Relaxed surfaces of BiFeO3 (R3c)

Miller indices refer to the conventional cell with roughly a = 5.6 Å, c = 13.9 Å. A slab's termination, or an adsorbate's site, needn't be the most stable one. Unless it was free, the lattice is the bulk crystal's, which may come from another functional.

A (01-12) slab (6 Bi, 6 Fe and 18 O atoms), relaxed in r2SCAN with the first 10 atoms held:
30
Lattice="5.5778 0 0 0 5.6336 0 0 0 24.5262" pbc="T T F"
O 0.371 2.289 11.193
O 2.418 5.106 11.193
Bi 0 0.07 11.505
Bi 2.789 2.887 11.505
O 4.073 1.166 12.806
O 4.294 3.983 12.806
O 1.134 0.799 13.333
Fe 0 2.594 13.263
O 1.654 3.616 13.333
Fe 2.789 5.411 13.263
O 5.023 2.23 7.336
O 3.344 5.047 7.336
Bi 5.447 0.066 7.528
Bi 2.919 2.883 7.529
O 1.62 1.278 8.848
O 1.169 4.094 8.848
Fe 0.065 2.578 9.274
Fe 2.724 5.395 9.274
O 4.549 0.606 9.411
O 3.818 3.423 9.411
O 5.284 2.372 15.152
O 3.083 5.189 15.152
Bi 0.13 0.095 15.512
Bi 2.659 2.912 15.512
O 1.542 1.185 16.821
O 1.247 4.002 16.821
Fe 5.41 2.66 17.059
Fe 2.957 5.477 17.059
O 4.453 0.956 17.245
O 3.914 3.773 17.245

A (11-20) slab (8 Bi, 8 Fe and 24 O atoms), relaxed in r2SCAN:
40
Lattice="5.6336 0 0 0.1111 7.927 0 0 0 25.394" pbc="T T F"
O 0.902 1.734 7.408
O 4.518 5.572 7.619
O 2.276 7.42 8.161
Bi 0.208 7.885 8.336
Fe 2.904 5.7 8.507
Fe 2.331 1.844 8.58
O 2.402 3.783 8.63
Bi 5.612 3.995 8.594
O 3.806 1.29 9.713
O 0.793 5.709 9.704
O 1.035 1.317 10.028
O 3.587 5.846 10.305
O 5.013 3.626 10.808
Bi 2.769 0.012 11.217
Fe 5.271 1.735 11.308
Bi 2.795 3.968 11.318
Fe 5.361 5.762 11.291
O 5.101 7.652 11.69
O 3.479 1.903 12.43
O 1.097 5.16 12.58
O 3.914 5.161 12.813
O 0.662 1.904 12.964
O 2.282 7.651 13.704
Fe 2.451 1.735 14.087
Bi 5.61 3.967 14.076
Fe 2.543 5.761 14.103
Bi 5.584 0.01 14.179
O 2.194 3.626 14.585
O 0.769 5.845 15.089
O 3.849 1.318 15.367
O 0.987 1.29 15.681
O 3.609 5.707 15.69
Fe 5.147 1.844 16.815
O 5.217 3.783 16.764
Bi 2.794 3.994 16.8
Fe 0.086 5.699 16.887
Bi 3.024 7.885 17.06
O 5.092 7.42 17.232
O 1.7 5.571 17.775
O 3.72 1.733 17.988

A (0001) slab (6 Bi, 6 Fe and 18 O atoms), relaxed in r2SCAN with the first 10 atoms held:
30
Lattice="5.5778 0 0 -2.7889 4.8305 0 0 0 27.5623" pbc="T T F"
Fe 0 3.22 11.852
O 0.371 1.524 12.73
O -1.654 3.747 12.73
O 1.284 4.39 12.73
Bi 2.789 1.61 13.399
Fe 0 0 14.164
O 1.654 0.527 15.041
O 4.294 1.169 15.041
O 2.418 3.134 15.041
Bi 0 3.22 15.71
Fe 0 0 7.727
O 3.922 0.447 8.206
O 1.215 1.211 8.206
O 3.23 3.173 8.206
Bi 0 3.22 8.827
Fe 2.789 1.61 9.365
O -1.129 2.104 10.444
O 1.531 2.801 10.444
O -0.402 4.756 10.444
Bi 0 0 11.042
Fe 2.789 1.61 16.431
O 1.04 2.022 17.356
O -1.558 2.919 17.356
O 0.518 4.72 17.356
Bi 0 0 18.17
Fe 0 3.22 18.731
O -0.847 1.65 19.646
O 1.783 3.272 19.646
O -0.936 4.739 19.646
Bi 2.789 1.61 20.491

A (10-14) slab (8 Bi, 8 Fe and 24 O atoms), relaxed in r2SCAN with the first 16 atoms held:
40
Lattice="5.5778 0 0 0 7.9278 0 0 0 25.7261" pbc="T T F"
Bi 2.789 0.129 11.124
Bi 2.789 4.093 11.124
Fe 0 1.883 11.441
Fe 0 5.847 11.441
O 0.371 3.773 11.717
O 5.207 7.737 11.717
O 1.505 1.405 12.863
O 4.073 5.369 12.863
O 4.443 1.927 13.238
O 1.134 5.891 13.238
Bi 0 0.089 13.941
Bi 0 4.053 13.941
Fe 2.789 1.844 14.258
Fe 2.789 5.807 14.258
O 2.418 3.734 14.534
O 3.16 7.697 14.534
O 3.304 5.725 7.098
Bi 4.368 7.695 7.052
O 3.901 1.983 7.414
O 0.34 6.416 7.817
Bi 4.596 4.331 8.091
Fe 2.006 6.03 8.544
O 3.006 7.759 8.727
Fe 2.705 1.939 8.818
O 2.452 3.906 8.819
O 1.318 1.477 10.047
O 4.347 5.277 10.025
O 3.921 1.986 10.381
O 1.664 5.966 10.428
O 4.385 5.476 15.441
O 1.248 1.374 15.475
O 1.73 5.974 16.004
O 3.935 1.923 16.146
Fe 0.043 5.827 16.733
Bi 2.9 0.068 16.801
Bi 2.518 3.698 16.898
Fe 0.157 1.686 17.001
O 0.355 3.907 17.099
O 5.213 7.659 17.254
O 1.789 1.835 17.941
